Relaxed crystal structures

LaRhZnSi2 (I-4m2), relaxed in r2SCAN:
{"group": "I-4m2", "cell": {"a": 4.159, "c": 10.31}, "sites": [["La", "2a", 0, 0, 0], ["Rh", "2c", 0, 0.5, 0.25], ["Zn", "2d", 0, 0.5, 0.75], ["Si", "4e", 0, 0, 0.3797]]}

LaYRu4Si4 (P4/mmm), relaxed in r2SCAN:
{"group": "P4/mmm", "cell": {"a": 4.2, "c": 9.766}, "sites": [["La", "1a", 0, 0, 0], ["Y", "1d", 0.5, 0.5, 0.5], ["Ru", "4i", 0, 0.5, 0.2575], ["Si", "2g", 0, 0, 0.3697], ["Si", "2h", 0.5, 0.5, 0.1447]]}

LaTcRuSi2 (I-4m2), relaxed in r2SCAN:
{"group": "I-4m2", "cell": {"a": 4.3, "c": 9.843}, "sites": [["La", "2a", 0, 0, 0], ["Ru", "2c", 0, 0.5, 0.25], ["Tc", "2d", 0, 0.5, 0.75], ["Si", "4e", 0, 0, 0.3563]]}

La2Nb3Si4 (Pnma), relaxed in r2SCAN:
{"group": "Pnma", "cell": {"a": 7.043, "b": 13.657, "c": 7.396}, "sites": [["La", "8d", 0.0078, 0.097, 0.169], ["Nb", "8d", 0.1628, 0.1277, 0.6786], ["Nb", "4c", 0.3408, 0.25, -0.0187], ["Si", "4c", 0.2015, 0.25, 0.3997], ["Si", "4c", 0.9597, 0.25, 0.8685], ["Si", "8d", 0.1534, 0.9552, 0.4587]]}

LaYRu4Si4 (Cmmm), relaxed in r2SCAN:
{"group": "Cmmm", "cell": {"a": 5.941, "b": 9.738, "c": 5.939}, "sites": [["La", "2a", 0, 0, 0], ["Y", "2c", 0.5, 0, 0.5], ["Ru", "8m", 0.25, 0.25, 0.2521], ["Si", "4i", 0, 0.3631, 0], ["Si", "4j", 0, 0.1362, 0.5]]}

CaLaRu4Si4 (P4/mmm), relaxed in r2SCAN:
{"group": "P4/mmm", "cell": {"a": 4.218, "c": 9.774}, "sites": [["La", "1a", 0, 0, 0], ["Ca", "1d", 0.5, 0.5, 0.5], ["Ru", "4i", 0, 0.5, 0.2543], ["Si", "2g", 0, 0, 0.3654], ["Si", "2h", 0.5, 0.5, 0.1449]]}

LaYRu4Si4 (P4mm), relaxed in r2SCAN:
{"group": "P4mm", "cell": {"a": 4.22, "c": 9.604}, "sites": [["La", "1a", 0, 0, 0], ["Y", "1b", 0.5, 0.5, 0.487], ["Ru", "2c", 0.5, 0, 0.2498], ["Si", "1a", 0, 0, 0.3633], ["Si", "1b", 0.5, 0.5, 0.1309], ["Si", "2c", 0.5, 0, 0.7356], ["Ru", "1a", 0, 0, 0.6139], ["Ru", "1b", 0.5, 0.5, 0.8613]]}

YRu2Si2 (P4/nmm), relaxed in r2SCAN:
{"group": "P4/nmm", "origin": 2, "cell": {"a": 4.189, "c": 9.436}, "sites": [["Y", "2c", 0.25, 0.25, 0.2415], ["Ru", "2a", 0.75, 0.25, 0], ["Ru", "2c", 0.25, 0.25, 0.6244], ["Si", "2b", 0.75, 0.25, 0.5], ["Si", "2c", 0.25, 0.25, 0.8809]]}

LaYRu4Si4 (P4/nmm), relaxed in r2SCAN:
{"group": "P4/nmm", "origin": 2, "cell": {"a": 4.199, "c": 19.537}, "sites": [["La", "2c", 0.25, 0.25, 0.1289], ["Y", "2c", 0.25, 0.25, 0.6211], ["Ru", "2a", 0.75, 0.25, 0], ["Ru", "2b", 0.75, 0.25, 0.5], ["Ru", "4f", 0.75, 0.25, 0.2574], ["Si", "2c", 0.25, 0.25, 0.944], ["Si", "2c", 0.25, 0.25, 0.7987], ["Si", "2c", 0.25, 0.25, 0.3136], ["Si", "2c", 0.25, 0.25, 0.4436]]}
